Relaxed point defects in SiC (P63mc)

Each is one defect in a periodic cell, named by the atoms that it adds and removes. Nearby atoms may have rearranged, and its site needn't be the most stable one. Unless it was free, the lattice is the bulk crystal's, which may come from another functional.

As in place of one Si atom (AsC152Si151, charge +1), relaxed in r2SCAN:
304
Lattice="10.7765 7.9995 0 -1.5395 13.3324 0 3.079 0 20.1367" pbc="T T T"
Si 3.081 5.335 -0.002
Si 6.159 5.334 -0.002
Si 1.542 8.002 -0.002
Si 4.62 8.001 -0.001
Si 3.081 10.667 -0.001
Si 4.621 13.334 -0.001
Si 3.081 16 -0.002
Si 6.16 16 -0.001
Si 9.239 16.001 -0.002
C 1.542 2.669 1.888
C 0.003 5.338 1.887
C 3.082 5.337 1.888
C 6.16 5.335 1.889
C 1.543 8.003 1.889
C 4.621 8.002 1.889
C 7.699 8.001 1.887
C 10.78 8.002 1.887
C 0.004 10.669 1.888
C 3.083 10.668 1.889
C 6.161 10.668 1.888
C 9.241 10.669 1.887
C 1.544 13.334 1.887
C 4.623 13.335 1.889
C 7.701 13.336 1.888
C 3.083 16.001 1.888
C 6.161 16.002 1.889
C 9.24 16.003 1.889
C 7.699 18.668 1.888
Si 1.544 4.45 2.507
Si 4.622 4.447 2.512
Si 0.004 7.117 2.512
Si 3.083 7.115 2.513
Si 6.16 7.113 2.512
Si 9.239 7.113 2.506
Si 1.544 9.781 2.513
Si 4.622 9.78 2.513
Si 7.7 9.78 2.506
Si 10.78 9.78 2.504
Si 0.005 12.446 2.507
Si 3.085 12.446 2.512
Si 6.162 12.447 2.512
Si 9.24 12.449 2.507
Si 1.545 15.113 2.507
Si 4.623 15.113 2.513
Si 7.701 15.115 2.513
Si 6.161 17.779 2.513
Si 9.24 17.781 2.511
C 4.622 4.448 4.403
C 1.546 4.452 4.401
C 0.005 7.118 4.403
C 3.084 7.116 4.404
C 6.161 7.114 4.403
C 9.24 7.113 4.401
C 1.545 9.781 4.403
C 4.624 9.781 4.404
C 7.699 9.782 4.401
C 10.781 9.782 4.41
C 0.007 12.445 4.401
C 3.086 12.447 4.403
C 6.163 12.448 4.403
C 9.241 12.452 4.401
C 1.547 15.114 4.401
C 4.624 15.115 4.404
C 7.701 15.116 4.403
C 6.161 17.781 4.404
C 9.242 17.782 4.403
Si 1.554 0.888 5.003
Si 3.086 3.561 5.029
Si 1.545 6.233 5.031
Si 4.623 6.226 5.034
Si 7.698 6.224 5.031
Si 0.005 8.896 5.034
Si 3.085 8.894 5.034
Si 6.159 8.891 5.031
Si 9.233 8.888 5.002
Si 1.55 11.557 5.031
Si 4.625 11.559 5.034
Si 7.701 11.561 5.029
Si 10.782 11.571 5.003
Si 3.089 14.224 5.031
Si 6.163 14.227 5.033
Si 9.241 14.233 5.03
Si 4.623 16.892 5.033
Si 7.702 16.894 5.033
Si 9.242 19.557 5.028
C 1.574 0.875 6.916
C 3.085 3.56 6.928
C 1.544 6.228 6.928
C 4.625 6.228 6.93
C 7.701 6.226 6.928
C 3.083 8.893 6.93
C 6.162 8.893 6.928
C 9.21 8.875 6.916
C 1.546 11.558 6.928
C 4.622 11.56 6.93
C 7.701 11.561 6.928
C 10.781 11.596 6.916
C 3.084 14.224 6.928
C 6.161 14.226 6.929
C 9.242 14.229 6.928
C 4.623 16.893 6.929
C 7.703 16.892 6.929
C 10.781 16.891 6.93
C 9.241 19.558 6.928
Si 3.112 1.793 7.563
Si 1.569 4.468 7.563
Si 4.63 4.453 7.557
Si 3.087 7.117 7.557
Si 6.161 7.115 7.558
Si 9.236 7.085 7.562
Si 1.545 9.776 7.558
Si 4.619 9.783 7.557
Si 7.673 9.793 7.563
As 10.781 9.783 7.562
Si 0.01 12.417 7.563
Si 3.085 12.446 7.558
Si 6.155 12.452 7.557
Si 9.218 12.469 7.563
Si 4.625 15.117 7.557
Si 7.697 15.117 7.557
Si 10.782 15.116 7.558
Si 6.163 17.777 7.557
Si 9.242 17.773 7.557
C 3.083 1.782 9.443
C 1.546 4.448 9.444
C 4.626 4.45 9.443
C 3.086 7.115 9.444
C 6.165 7.117 9.443
C 9.242 7.113 9.443
C 1.543 9.778 9.444
C 4.622 9.783 9.443
C 7.701 9.783 9.443
C 3.08 12.448 9.443
C 6.158 12.449 9.443
C 9.24 12.448 9.444
C 4.621 15.115 9.443
C 7.7 15.113 9.443
C 10.781 15.111 9.443
C 6.164 17.781 9.443
C 9.241 17.776 9.443
C 10.779 20.444 9.443
C 10.78 9.781 9.488
Si 1.567 2.684 10.091
Si 4.628 2.675 10.076
Si 3.091 5.341 10.076
Si 6.166 5.338 10.075
Si 1.545 8 10.074
Si 4.624 8.005 10.074
Si 7.699 8.002 10.078
Si 10.78 7.975 10.092
Si 3.08 10.669 10.074
Si 6.155 10.674 10.077
Si 9.217 10.684 10.092
Si 1.545 13.334 10.077
Si 4.618 13.338 10.075
Si 7.693 13.339 10.077
Si 10.781 13.339 10.077
Si 6.161 16.003 10.074
Si 9.24 15.998 10.075
Si 7.702 18.661 10.077
Si 10.78 18.659 10.076
C 1.543 2.669 11.962
C 4.623 2.671 11.959
C 3.085 5.337 11.959
C 6.164 5.337 11.959
C 1.543 8 11.958
C 4.622 8.003 11.958
C 7.7 8.002 11.959
C 10.779 8 11.962
C 3.08 10.668 11.958
C 6.157 10.67 11.959
C 9.238 10.669 11.963
C 1.541 13.334 11.959
C 4.618 13.336 11.959
C 7.697 13.335 11.959
C 10.779 13.334 11.959
C 6.16 16.001 11.958
C 9.239 15.998 11.959
C 7.701 18.665 11.959
C 10.779 18.664 11.959
Si 3.086 3.561 12.591
Si 6.162 3.559 12.589
Si 1.543 6.223 12.588
Si 4.624 6.225 12.589
Si 7.702 6.223 12.59
Si 3.081 8.89 12.588
Si 6.159 8.892 12.589
Si 9.236 8.889 12.591
Si 12.32 8.888 12.59
Si 1.541 11.554 12.588
Si 4.616 11.559 12.589
Si 7.693 11.559 12.592
Si 10.778 11.559 12.591
Si 3.08 14.225 12.589
Si 6.156 14.224 12.59
Si 9.237 14.221 12.59
Si 7.7 16.886 12.59
Si 10.778 16.885 12.589
Si 9.24 19.549 12.592
C 3.08 3.557 14.472
C 6.16 3.557 14.473
C 1.541 6.223 14.472
C 4.621 6.223 14.472
C 7.699 6.222 14.473
C 3.08 8.889 14.472
C 6.158 8.889 14.472
C 9.237 8.889 14.471
C 12.317 8.888 14.471
C 1.54 11.554 14.471
C 4.617 11.556 14.473
C 7.697 11.556 14.473
C 10.777 11.556 14.471
C 3.079 14.222 14.472
C 6.157 14.222 14.473
C 9.237 14.221 14.473
C 7.698 16.887 14.474
C 10.777 16.886 14.473
C 9.238 19.553 14.473
Si 3.079 1.778 15.105
Si 4.62 4.445 15.105
Si 7.699 4.444 15.106
Si 3.08 7.11 15.105
Si 6.16 7.112 15.106
Si 9.238 7.11 15.106
Si 1.54 9.776 15.105
Si 4.618 9.778 15.106
Si 7.697 9.777 15.105
Si 10.777 9.777 15.104
Si 3.077 12.444 15.105
Si 6.156 12.444 15.106
Si 9.236 12.443 15.106
Si 12.317 12.444 15.105
Si 4.618 15.111 15.106
Si 7.697 15.109 15.107
Si 10.777 15.108 15.106
Si 9.238 17.774 15.106
Si 10.777 20.442 15.105
C 3.079 1.778 16.995
C 4.62 4.445 16.996
C 7.699 4.445 16.998
C 3.08 7.111 16.997
C 6.16 7.112 16.997
C 9.238 7.111 16.996
C 1.54 9.776 16.997
C 4.619 9.778 16.997
C 7.698 9.778 16.996
C 10.777 9.777 16.994
C 3.079 12.444 16.996
C 6.158 12.444 16.997
C 9.238 12.443 16.996
C 12.317 12.444 16.996
C 4.619 15.111 16.997
C 7.698 15.11 16.998
C 10.777 15.11 16.997
C 9.238 17.776 16.997
C 10.777 20.443 16.996
Si 3.08 3.556 17.62
Si 6.159 3.556 17.622
Si 4.62 6.223 17.622
Si 7.698 6.222 17.622
Si 10.777 6.221 17.622
Si 3.08 8.889 17.622
Si 6.159 8.889 17.622
Si 9.238 8.889 17.621
Si 12.316 8.888 17.619
Si 1.54 11.554 17.621
Si 4.619 11.555 17.622
Si 7.698 11.555 17.622
Si 10.778 11.555 17.621
Si 3.079 14.222 17.62
Si 6.158 14.221 17.622
Si 9.238 14.221 17.622
Si 12.317 14.222 17.622
Si 7.699 16.887 17.623
Si 10.777 16.887 17.622
C 3.08 3.557 19.508
C 6.16 3.557 19.509
C 4.62 6.224 19.509
C 7.699 6.223 19.51
C 10.777 6.222 19.509
C 3.081 8.89 19.51
C 6.16 8.89 19.509
C 9.238 8.889 19.508
C 12.317 8.889 19.507
C 4.62 11.556 19.509
C 7.699 11.556 19.509
C 10.777 11.556 19.508
C 3.08 14.222 19.508
C 6.16 14.222 19.51
C 9.239 14.222 19.51
C 12.317 14.223 19.509
C 7.699 16.888 19.51
C 10.777 16.889 19.51
C 12.317 19.554 19.508
Si 3.08 0.001 20.131
Si 4.62 2.668 20.131
Si 3.081 5.335 20.133
Si 10.778 8.001 20.132
Si 3.081 10.668 20.134
Si 9.239 10.667 20.134
Si 12.318 10.668 20.131
Si 4.62 13.334 20.133
Si 10.779 13.334 20.134
Si 10.778 18.667 20.134

As in place of one Si atom (AsC72Si71, charge +1), relaxed in HSE06:
144
Lattice="9.237 0 0 4.6185 7.9995 0 0 0 20.1367" pbc="T T T"
C 0 0 1.89
C 3.079 -0.001 1.888
C 6.159 0 1.888
C 1.541 2.666 1.89
C 4.619 2.667 1.887
C 7.698 2.666 1.889
C 3.08 5.332 1.887
C 6.157 5.332 1.886
C 9.237 5.333 1.889
Si 3.085 1.78 2.504
Si 6.16 1.781 2.504
Si 9.241 1.781 2.503
Si 4.622 4.447 2.507
Si 7.7 4.448 2.504
Si 10.781 4.449 2.504
Si 6.162 7.111 2.504
Si 9.241 7.114 2.507
Si 12.319 7.112 2.505
C 3.088 1.785 4.401
C 6.164 1.785 4.401
C 9.246 1.785 4.409
C 4.626 4.45 4.403
C 7.703 4.452 4.4
C 10.785 4.452 4.401
C 6.165 7.114 4.4
C 9.245 7.117 4.403
C 12.324 7.116 4.401
Si 1.557 0.893 5.002
Si 4.629 0.897 5.025
Si 7.703 0.895 5.003
Si 3.09 3.565 5.027
Si 6.167 3.565 5.027
Si 9.246 3.573 5.002
Si 4.629 6.229 5.027
Si 7.709 6.232 5.024
Si 10.786 6.232 5.025
C 1.581 0.882 6.918
C 4.634 0.898 6.925
C 7.688 0.887 6.918
C 3.091 3.567 6.928
C 6.171 3.568 6.928
C 9.248 3.601 6.918
C 4.632 6.233 6.928
C 7.715 6.236 6.925
C 10.789 6.237 6.925
Si 3.114 1.796 7.563
Si 6.147 1.798 7.562
As 9.251 1.789 7.561
Si 4.628 4.453 7.558
Si 7.686 4.469 7.564
Si 10.807 4.47 7.563
Si 6.171 7.094 7.563
Si 9.249 7.121 7.56
Si 12.326 7.097 7.563
C 3.087 1.784 9.444
C 6.167 1.785 9.443
C 4.626 4.451 9.444
C 7.706 4.452 9.444
C 10.784 4.452 9.444
C 6.167 7.117 9.444
C 9.246 7.119 9.443
C 12.325 7.118 9.444
C 9.246 1.786 9.482
Si 3.087 0.003 10.081
Si 6.162 0.004 10.081
Si 1.567 2.684 10.095
Si 4.624 2.674 10.082
Si 7.681 2.684 10.094
Si 3.086 5.336 10.083
Si 6.161 5.336 10.082
Si 9.242 5.341 10.081
Si 4.624 7.979 10.093
C 0.001 0.001 11.964
C 3.08 0.001 11.961
C 6.159 0.001 11.961
C 1.541 2.668 11.966
C 4.62 2.667 11.962
C 7.699 2.668 11.965
C 3.08 5.334 11.963
C 6.159 5.333 11.962
C 9.238 5.334 11.961
Si 1.54 0.885 12.595
Si 4.617 0.886 12.593
Si 7.694 0.886 12.595
Si 3.079 3.554 12.597
Si 6.154 3.554 12.597
Si 9.235 3.556 12.596
Si 4.617 6.217 12.597
Si 7.695 6.22 12.593
Si 10.774 6.22 12.594
C 1.535 0.883 14.475
C 4.613 0.883 14.474
C 7.692 0.883 14.474
C 3.073 3.55 14.476
C 6.153 3.549 14.476
C 9.232 3.55 14.475
C 4.613 6.215 14.476
C 7.692 6.216 14.474
C 10.771 6.216 14.475
Si 3.071 1.769 15.108
Si 6.149 1.769 15.108
Si 9.229 1.769 15.107
Si 4.61 4.435 15.109
Si 7.689 4.436 15.108
Si 10.768 4.437 15.109
Si 6.15 7.102 15.108
Si 9.229 7.102 15.108
Si 12.308 7.103 15.108
C 3.067 1.766 16.998
C 6.146 1.766 16.998
C 9.225 1.766 16.997
C 4.606 4.432 16.999
C 7.686 4.432 16.998
C 10.764 4.432 16.999
C 6.146 7.099 16.998
C 9.225 7.099 16.998
C 12.304 7.099 16.998
Si 1.53 0.88 17.621
Si 4.609 0.88 17.621
Si 7.688 0.88 17.621
Si 3.07 3.546 17.622
Si 6.149 3.546 17.621
Si 9.228 3.546 17.621
Si 4.609 6.213 17.621
Si 7.688 6.213 17.621
Si 10.767 6.213 17.621
C 1.533 0.882 19.51
C 4.612 0.881 19.509
C 7.69 0.881 19.51
C 3.072 3.548 19.511
C 6.151 3.548 19.51
C 9.23 3.549 19.51
C 4.611 6.215 19.51
C 7.691 6.214 19.509
C 10.769 6.215 19.509
Si 4.615 2.662 20.131
Si 7.694 2.662 20.131
Si 10.772 2.662 20.132
Si 6.154 5.329 20.131
Si 9.233 5.329 20.133
Si 12.312 5.329 20.131
Si 7.694 7.995 20.132
Si 10.772 7.995 20.132
Si 13.851 7.995 20.132

As in place of one Si atom (AsC72Si71, atomic moments summing to 0.1 μB), relaxed in HSE06:
144
Lattice="9.237 0 0 4.6185 7.9995 0 0 0 20.1367" pbc="T T T"
C -0.001 -0.001 1.885
C 1.539 2.666 1.885
C 4.618 2.666 1.882
C 7.697 2.665 1.885
C 3.079 5.332 1.883
C 6.157 5.332 1.881
C 9.237 5.333 1.883
C 7.697 7.998 1.882
C 10.777 7.999 1.884
Si 3.084 1.78 2.505
Si 6.159 1.781 2.505
Si 9.24 1.781 2.505
Si 4.622 4.447 2.508
Si 7.699 4.448 2.504
Si 10.78 4.449 2.505
Si 6.162 7.112 2.504
Si 9.24 7.114 2.507
Si 12.318 7.112 2.506
C 3.088 1.788 4.398
C 6.164 1.789 4.398
C 9.244 1.788 4.407
C 4.626 4.455 4.399
C 7.702 4.457 4.396
C 10.785 4.457 4.397
C 6.165 7.119 4.396
C 9.244 7.122 4.399
C 12.324 7.12 4.398
Si 1.556 0.899 5.011
Si 4.629 0.903 5.034
Si 7.701 0.9 5.014
Si 3.09 3.57 5.034
Si 6.166 3.571 5.035
Si 9.245 3.579 5.009
Si 4.629 6.235 5.035
Si 7.708 6.238 5.031
Si 10.785 6.238 5.033
C 1.58 0.894 6.919
C 4.631 0.911 6.927
C 7.686 0.9 6.922
C 3.091 3.579 6.927
C 6.169 3.58 6.929
C 9.246 3.616 6.916
C 4.631 6.246 6.929
C 7.714 6.249 6.924
C 10.787 6.248 6.926
Si 3.111 1.808 7.576
Si 6.146 1.809 7.574
As 9.251 1.803 7.575
Si 4.627 4.465 7.57
Si 7.685 4.48 7.575
Si 10.806 4.479 7.575
Si 6.17 7.105 7.575
Si 9.248 7.133 7.571
Si 12.324 7.107 7.576
C 3.086 1.792 9.449
C 6.165 1.792 9.448
C 4.625 4.46 9.449
C 7.705 4.461 9.448
C 10.782 4.461 9.448
C 6.166 7.125 9.448
C 9.244 7.126 9.447
C 12.322 7.127 9.449
C 9.243 1.793 9.49
Si 3.086 0.009 10.084
Si 6.159 0.009 10.084
Si 1.565 2.689 10.095
Si 4.623 2.679 10.085
Si 7.679 2.691 10.096
Si 3.084 5.342 10.085
Si 6.16 5.342 10.086
Si 9.241 5.347 10.084
Si 4.624 7.984 10.097
C 1.54 2.665 11.967
C 4.619 2.665 11.965
C 7.698 2.665 11.968
C 3.079 5.331 11.965
C 6.158 5.331 11.965
C 9.237 5.332 11.964
C 4.618 7.997 11.968
C 7.698 7.998 11.964
C 10.777 7.998 11.964
Si 1.538 0.882 12.587
Si 4.616 0.883 12.586
Si 7.693 0.882 12.589
Si 3.079 3.55 12.589
Si 6.153 3.55 12.59
Si 9.234 3.551 12.588
Si 4.616 6.213 12.59
Si 7.695 6.216 12.586
Si 10.774 6.216 12.586
C 1.533 0.872 14.474
C 4.612 0.872 14.474
C 7.691 0.872 14.475
C 3.072 3.539 14.475
C 6.152 3.539 14.476
C 9.23 3.539 14.474
C 4.612 6.204 14.476
C 7.69 6.205 14.474
C 10.77 6.205 14.474
Si 3.07 1.758 15.097
Si 6.148 1.758 15.098
Si 9.228 1.759 15.097
Si 4.609 4.424 15.099
Si 7.688 4.425 15.098
Si 10.767 4.425 15.097
Si 6.149 7.092 15.098
Si 9.227 7.091 15.097
Si 12.307 7.091 15.098
C 3.066 1.755 16.995
C 6.145 1.755 16.996
C 9.224 1.755 16.994
C 4.606 4.421 16.996
C 7.685 4.421 16.995
C 10.764 4.421 16.995
C 6.145 7.088 16.995
C 9.224 7.088 16.994
C 12.303 7.088 16.996
Si 1.53 0.869 17.612
Si 4.608 0.869 17.612
Si 7.688 0.869 17.613
Si 3.069 3.535 17.613
Si 6.149 3.536 17.613
Si 9.227 3.536 17.612
Si 4.609 6.202 17.613
Si 7.688 6.202 17.612
Si 10.766 6.202 17.613
C 1.531 0.876 19.505
C 4.611 0.876 19.505
C 7.69 0.876 19.506
C 3.071 3.542 19.505
C 6.151 3.542 19.506
C 9.23 3.542 19.505
C 4.61 6.209 19.506
C 7.69 6.209 19.505
C 10.769 6.209 19.505
Si 1.535 2.657 20.127
Si 4.614 2.657 20.126
Si 7.694 2.657 20.127
Si 3.074 5.323 20.127
Si 6.153 5.324 20.125
Si 9.233 5.324 20.126
Si 4.614 7.99 20.127
Si 7.693 7.99 20.126
Si 10.772 7.99 20.128

N in place of one C atom (C151NSi152, charge +1), relaxed in r2SCAN:
304
Lattice="10.7765 7.9995 0 -1.5395 13.3324 0 3.079 0 20.1367" pbc="T T T"
Si 0.002 0 0.001
Si 1.544 2.67 0.007
Si 0.004 5.337 0.007
Si 3.081 5.335 0.006
Si 6.159 5.328 0.007
Si 1.541 8.002 0.005
Si 4.618 7.999 0.001
Si 7.699 7.994 0.006
Si -0.001 10.666 0.005
Si 3.075 10.668 0.007
Si 6.153 10.669 0.006
Si 9.243 10.67 0.006
Si 1.538 13.334 0.006
Si 4.614 13.335 0.007
Si 7.698 13.334 0.001
Si 3.08 16 0.007
Si 6.159 15.997 0.005
Si 9.238 15.998 0.005
Si 7.699 18.661 0.007
C 1.541 2.669 1.891
C 0.002 5.334 1.891
C 3.083 5.336 1.89
C 6.16 5.333 1.891
C 1.542 8.002 1.89
C 4.625 8.003 1.885
C 7.699 8.001 1.887
C 10.772 8.004 1.885
C -0.002 10.668 1.89
C 3.079 10.668 1.891
C 6.159 10.666 1.887
C 9.237 10.667 1.887
C 1.537 13.335 1.89
C 4.618 13.333 1.891
C 7.698 13.327 1.885
C 3.08 16 1.892
C 6.159 15.996 1.89
C 9.238 15.997 1.89
C 7.698 18.665 1.891
Si 1.544 4.448 2.52
Si 4.621 4.445 2.52
Si 0.004 7.113 2.52
Si 3.082 7.114 2.517
Si 6.16 7.11 2.519
Si 9.238 7.11 2.519
Si 1.539 9.78 2.52
Si 4.618 9.78 2.519
Si 7.699 9.779 2.52
Si 10.779 9.78 2.519
Si -0.001 12.446 2.517
Si 3.077 12.446 2.52
Si 6.157 12.445 2.519
Si 9.24 12.446 2.519
Si 1.541 15.113 2.521
Si 4.619 15.111 2.521
Si 7.699 15.109 2.517
Si 6.16 17.775 2.52
Si 9.238 17.776 2.519
C 1.542 4.447 4.405
C 4.621 4.446 4.405
C 0.002 7.112 4.405
C 3.083 7.114 4.403
C 6.161 7.113 4.404
C 9.238 7.113 4.404
C 1.54 9.78 4.405
C 4.62 9.779 4.404
C 7.699 9.779 4.404
C 10.777 9.779 4.405
C -0.002 12.447 4.403
C 3.078 12.446 4.405
C 6.159 12.444 4.404
C 9.238 12.444 4.404
C 1.54 15.113 4.406
C 4.619 15.111 4.406
C 7.699 15.108 4.403
C 6.16 17.777 4.405
C 9.238 17.777 4.404
Si 1.54 0.891 5.038
Si 3.082 3.558 5.038
Si 1.543 6.225 5.037
Si 4.621 6.224 5.038
Si 7.699 6.222 5.037
Si 0.002 8.89 5.038
Si 3.08 8.892 5.037
Si 6.159 8.891 5.038
Si 9.238 8.89 5.038
Si 1.539 11.558 5.037
Si 4.618 11.557 5.038
Si 7.699 11.557 5.038
Si 10.78 11.558 5.038
Si 3.079 14.224 5.039
Si 6.159 14.222 5.037
Si 9.24 14.223 5.037
Si 4.62 16.889 5.038
Si 7.699 16.887 5.037
Si 9.238 19.555 5.037
C 1.541 0.892 6.931
C 3.081 3.558 6.931
C 1.542 6.225 6.93
C 4.622 6.225 6.931
C 7.7 6.224 6.93
C 3.081 8.891 6.93
C 6.16 8.891 6.931
C 9.239 8.891 6.931
C 1.54 11.558 6.93
C 4.619 11.557 6.93
C 7.699 11.557 6.931
C 10.779 11.557 6.931
C 3.08 14.224 6.931
C 6.16 14.223 6.93
C 9.24 14.222 6.93
C 4.621 16.89 6.93
C 7.699 16.889 6.929
C 10.778 16.889 6.93
C 9.238 19.556 6.93
Si 3.08 1.78 7.556
Si 1.542 4.447 7.556
Si 4.621 4.447 7.555
Si 3.082 7.113 7.555
Si 6.161 7.113 7.556
Si 9.239 7.112 7.556
Si 1.541 9.779 7.555
Si 4.62 9.78 7.556
Si 7.699 9.779 7.557
Si 10.778 9.78 7.556
Si 0.001 12.446 7.556
Si 3.079 12.446 7.556
Si 6.159 12.445 7.555
Si 9.239 12.445 7.556
Si 4.62 15.112 7.555
Si 7.699 15.111 7.555
Si 10.779 15.111 7.556
Si 6.16 17.778 7.555
Si 9.238 17.778 7.555
C 3.079 1.78 9.446
C 1.541 4.445 9.445
C 4.62 4.446 9.444
C 3.08 7.112 9.443
C 6.161 7.113 9.446
C 9.239 7.112 9.445
C 1.541 9.778 9.443
C 4.619 9.778 9.444
C 7.699 9.779 9.446
C 10.778 9.778 9.446
C 3.078 12.446 9.446
C 6.159 12.445 9.444
C 9.238 12.444 9.446
C 4.62 15.111 9.443
C 7.699 15.111 9.443
C 10.778 15.11 9.445
C 6.159 17.778 9.443
C 9.238 17.778 9.443
C 10.777 20.445 9.445
Si 1.54 2.668 10.07
Si 4.62 2.668 10.069
Si 3.08 5.334 10.069
Si 6.16 5.334 10.07
Si 1.54 8 10.07
Si 4.62 8 10.07
Si 7.7 8.001 10.072
Si 10.777 8 10.07
Si 3.079 10.667 10.07
Si 6.158 10.667 10.069
Si 9.238 10.667 10.071
Si 1.539 13.335 10.071
Si 4.619 13.334 10.07
Si 7.697 13.334 10.069
Si 10.777 13.332 10.071
Si 6.159 16 10.069
Si 9.238 15.999 10.07
Si 7.698 18.665 10.069
Si 10.777 18.666 10.069
C 1.539 2.667 11.964
C 4.619 2.667 11.96
C 3.079 5.334 11.96
C 6.159 5.334 11.96
C 1.54 8 11.96
C 4.619 8 11.96
C 7.701 8.001 11.966
C 10.777 8.001 11.964
C 3.079 10.667 11.96
C 6.158 10.666 11.96
C 9.238 10.666 11.965
C 1.537 13.335 11.966
C 4.618 13.333 11.96
C 7.698 13.333 11.96
C 10.776 13.329 11.966
C 6.159 16 11.959
C 9.238 15.999 11.96
C 7.698 18.666 11.959
C 10.778 18.666 11.959
Si 3.082 3.557 12.582
Si 6.159 3.556 12.585
Si 1.54 6.222 12.585
Si 4.619 6.222 12.585
Si 7.698 6.22 12.585
Si 3.079 8.888 12.585
Si 6.157 8.888 12.585
Si 9.24 8.889 12.586
Si 12.314 8.89 12.586
Si 1.54 11.554 12.585
Si 4.618 11.555 12.585
Si 7.695 11.556 12.582
Si 10.776 11.552 12.586
Si 3.08 14.223 12.585
Si 6.157 14.222 12.585
Si 9.236 14.222 12.585
Si 7.698 16.887 12.584
Si 10.776 16.887 12.585
Si 9.237 19.551 12.582
C 3.08 3.556 14.473
C 6.159 3.557 14.474
C 1.539 6.219 14.475
C 4.62 6.223 14.475
C 7.7 6.223 14.476
C 3.079 8.888 14.475
C 6.16 8.889 14.476
C 9.244 8.892 14.495
C 12.309 8.892 14.495
C 10.776 11.547 14.495
C 1.538 11.556 14.475
C 4.617 11.555 14.475
C 7.696 11.555 14.473
C 3.076 14.223 14.476
C 6.156 14.221 14.474
C 9.237 14.218 14.475
C 7.699 16.886 14.474
C 10.777 16.886 14.475
C 9.238 19.552 14.473
Si 3.083 1.783 15.102
Si 4.621 4.446 15.104
Si 7.699 4.443 15.104
Si 3.079 7.11 15.105
Si 6.159 7.11 15.105
Si 9.239 7.103 15.101
Si 1.539 9.776 15.105
Si 4.618 9.777 15.105
Si 7.693 9.781 15.102
Si 10.776 9.776 15.082
Si 3.078 12.444 15.105
Si 6.155 12.445 15.104
Si 9.229 12.444 15.102
Si 12.322 12.445 15.102
Si 4.618 15.112 15.104
Si 7.696 15.108 15.104
Si 10.776 15.109 15.105
Si 9.238 17.772 15.104
Si 10.775 20.436 15.102
C 3.06 1.783 16.997
C 4.617 4.444 16.999
C 7.702 4.446 16.998
C 3.076 7.106 16.999
C 6.161 7.111 16.999
C 9.251 7.123 16.997
C 1.537 9.78 16.999
C 4.622 9.776 16.999
C 7.716 9.781 16.997
N 10.776 9.777 16.997
C 3.076 12.445 16.999
C 6.157 12.442 16.999
C 9.24 12.424 16.997
C 12.31 12.425 16.997
C 4.613 15.112 16.998
C 7.697 15.104 16.998
C 10.775 15.106 16.999
C 9.238 17.776 16.999
C 10.763 20.456 16.997
Si 3.084 3.559 17.632
Si 6.159 3.558 17.626
Si 4.619 6.223 17.627
Si 7.697 6.222 17.627
Si 10.777 6.214 17.632
Si 3.079 8.888 17.627
Si 6.159 8.886 17.627
Si 9.217 8.876 17.63
Si 12.337 8.876 17.63
Si 1.541 11.556 17.627
Si 4.617 11.554 17.627
Si 7.691 11.557 17.632
Si 10.776 11.579 17.63
Si 3.078 14.22 17.627
Si 6.155 14.221 17.626
Si 9.238 14.221 17.627
Si 12.314 14.222 17.627
Si 7.699 16.885 17.626
Si 10.777 16.886 17.626
C 3.081 3.557 19.514
C 6.16 3.558 19.511
C 4.621 6.224 19.512
C 7.702 6.223 19.51
C 10.777 6.22 19.514
C 3.079 8.889 19.512
C 6.162 8.891 19.51
C 9.251 8.896 19.496
C 12.304 8.897 19.496
C 10.776 11.54 19.496
C 4.616 11.556 19.512
C 7.695 11.556 19.514
C 3.076 14.225 19.51
C 6.155 14.222 19.511
C 9.236 14.217 19.51
C 12.316 14.217 19.511
C 7.699 16.885 19.511
C 10.777 16.885 19.512
C 12.313 19.556 19.51
